Relaxed structures from a DFT study of anatase TiO2 with 2 P for Ti and 2 N for O in 8 formula units; lowest arrangement found, stress-free

They can include metastable forms, forms that only their symmetry keeps from distorting, and reference structures, such as a clean host or a free molecule. Many lattices were held, and may come from another functional. Learned potentials proposed many of the starting structures, and made any amorphous part.

A crystal, started in the anatase structure (2 N, 14 O, 2 P and 6 Ti atoms), loosely relaxed in PBEsol with the lattice free:
24
Lattice="3.4724 3.8946 0.1033 3.7569 -4.1777 -0.5588 0.5709 -0.8245 -11.2802" pbc="T T T"
Ti 3.428 -0.125 -10.69
O 3.978 -1.592 -9.931
O 3.19 1.002 -9.338
O 4.048 -4.311 -9.05
Ti 3.885 -2.661 -8.387
O 2.077 -2.297 -7.857
O 5.585 -2.091 -7.858
Ti 3.638 2.031 -7.904
O 3.95 -3.134 -6.431
O 3.748 1.469 -6.034
Ti 5.591 0.909 -5.799
O 5.279 -0.823 -5.568
Ti 1.972 1.409 -5.314
O 2.229 -0.585 -5.012
N 5.855 1.023 -3.915
P 2.348 -1.301 -3.622
Ti 5.517 -0.872 -3.474
O 2.183 1.631 -3.515
O 3.743 -0.924 -2.991
N 1.137 -0.894 -2.698
O 6.322 -0.88 -1.739
P 4.09 2.969 -1.114
O 4.193 1.568 -0.415
O 1.314 0.137 -0.314

A crystal, started in the anatase structure (2 N, 14 O, 2 P and 6 Ti atoms), loosely relaxed in PBEsol with the lattice free:
24
Lattice="3.6662 4.3734 0.0029 3.676 -4.3969 -0.114 0.1407 -0.1519 -8.999" pbc="T T T"
O 3.549 -2.436 -8.857
Ti 3.803 4.1 -8.851
O 4.209 2.37 -8.449
O 3.838 -0.311 -7.296
O 7.215 0.127 -7.162
O 1.984 1.798 -7.117
Ti 3.705 1.516 -6.903
Ti 3.854 -2.517 -6.845
O 1.969 -2.257 -5.855
O 4.464 -2.368 -5.061
N 3.447 2.065 -4.95
P 4.972 2.474 -4.469
P 5.727 -1.828 -4.382
O 5.674 -0.292 -4.398
O 1.558 -0.429 -4.073
O 5.364 1.735 -3.163
N 1.987 2.255 -2.672
Ti 5.508 -0.049 -2.461
Ti 1.806 0.435 -2.318
O 3.61 -0.179 -2.103
O 3.656 -4.239 -1.996
O 5.483 -0.284 -0.478
O 1.876 0.21 -0.398
Ti 3.625 -0.567 -0.158

A crystal, started in the anatase structure (Ti3PNO7), relaxed in PBEsol with the lattice free:
{"group": "P2_1", "cell": {"a": 5.392, "b": 5.139, "c": 9.942, "beta": 96.37}, "sites": [["N", "2a", 0.0363, 0.7457, 0.044], ["O", "2a", 0.0042, 0.253, 0.5423], ["O", "2a", 0.1009, 0.415, 0.2161], ["O", "2a", 0.2559, 0.9538, 0.2998], ["O", "2a", 0.2693, 0.5229, 0.784], ["O", "2a", 0.3188, 0.0321, 0.6985], ["O", "2a", 0.4035, 0.3687, 0.064], ["O", "2a", 0.4781, 0.2655, 0.4495], ["P", "2a", 0.1239, 0.4433, 0.0599], ["Ti", "2a", 0.0451, 0.2633, 0.7389], ["Ti", "2a", 0.2594, 0.0062, 0.4999], ["Ti", "2a", 0.4818, 0.236, 0.2498]]}

A crystal, started in the anatase structure (Ti3PNO7), relaxed in r2SCAN+rVV10 with the lattice free:
{"group": "P2_1", "cell": {"a": 5.383, "b": 5.139, "c": 9.881, "beta": 96.03}, "sites": [["N", "2a", 0.0376, 0.7425, 0.042], ["O", "2a", 0.0031, 0.2521, 0.5418], ["O", "2a", 0.1048, 0.4154, 0.216], ["O", "2a", 0.2591, 0.9525, 0.2985], ["O", "2a", 0.2635, 0.5268, 0.7845], ["O", "2a", 0.3197, 0.0353, 0.7001], ["O", "2a", 0.4029, 0.3673, 0.0607], ["O", "2a", 0.4789, 0.2653, 0.4491], ["P", "2a", 0.1246, 0.4412, 0.0591], ["Ti", "2a", 0.0431, 0.2638, 0.7397], ["Ti", "2a", 0.2602, 0.0061, 0.4998], ["Ti", "2a", 0.4842, 0.237, 0.248]]}

A crystal, started in the anatase structure (Ti3PNO7), relaxed in LDA with the lattice free:
{"group": "P2_1", "cell": {"a": 5.324, "b": 5.109, "c": 9.786, "beta": 95.64}, "sites": [["N", "2a", 0.0357, 0.7415, 0.0434], ["O", "2a", 0.0019, 0.2524, 0.5416], ["O", "2a", 0.1102, 0.4137, 0.2171], ["O", "2a", 0.2595, 0.527, 0.7866], ["O", "2a", 0.2637, 0.9527, 0.2986], ["O", "2a", 0.3159, 0.0353, 0.7007], ["O", "2a", 0.4099, 0.3654, 0.0596], ["O", "2a", 0.4768, 0.2693, 0.4486], ["P", "2a", 0.1287, 0.4403, 0.0583], ["Ti", "2a", 0.0401, 0.2633, 0.7402], ["Ti", "2a", 0.2594, 0.007, 0.4998], ["Ti", "2a", 0.4858, 0.2377, 0.2481]]}
